Relaxed surfaces of GdCr7N16 (P-6m2)

Miller indices refer to the conventional cell with roughly a = 5.6 Å, c = 7.5 Å. A slab's termination, or an adsorbate's site, needn't be the most stable one. Unless it was free, the lattice is the bulk crystal's, which may come from another functional.

A (0001) slab (14 Cr, 2 Gd and 32 N atoms, net moment 11.1 μB), relaxed in r2SCAN with the first 20 atoms held:
48
Lattice="5.8097 0 0 -2.9048 5.0858 0 0 0 30.0841" pbc="T T F"
Cr 1.445 0.836 12.589
Cr 4.364 0.836 12.589
Cr 0 3.399 12.589
Cr 2.905 3.375 12.589
N 0 1.779 13.741
N -1.409 4.22 13.74
N 1.409 4.22 13.74
N 2.905 1.699 13.77
N 0 1.886 15.044
N -1.303 4.129 15.04
N 1.303 4.129 15.04
N 2.905 1.673 15.089
Gd 0 0.012 16.264
Cr -1.417 2.582 16.264
Cr 1.417 2.582 16.264
Cr 0 5.024 16.264
N 2.905 1.673 17.44
N 0 1.886 17.484
N -1.303 4.129 17.488
N 1.303 4.129 17.488
N 1.757 1.034 7.933
N 0.339 3.583 8.062
Gd 2.699 4.973 8.419
Cr 1.331 2.399 8.99
Cr -0.177 5.043 8.99
Cr -1.342 2.607 9.15
N 0.009 1.644 10.123
N 2.966 1.721 10.11
N -1.492 4.261 10.121
N 1.45 4.231 10.152
N 0.002 1.689 11.447
N 2.927 1.699 11.436
N -1.481 4.259 11.439
N 1.462 4.26 11.436
N 2.925 1.7 18.712
N 1.454 4.229 18.752
N 0.009 1.795 18.86
N -1.373 4.199 18.86
Cr 4.38 0.846 19.896
Cr 1.643 0.961 19.948
Cr 2.928 3.403 19.891
Cr 0.206 3.511 20.029
N 3.266 1.878 20.89
N 1.75 4.406 20.908
N 1.118 0.648 21.898
N -0.346 3.183 22.027
N 1.016 0.589 22.997
N -0.455 3.12 23.121
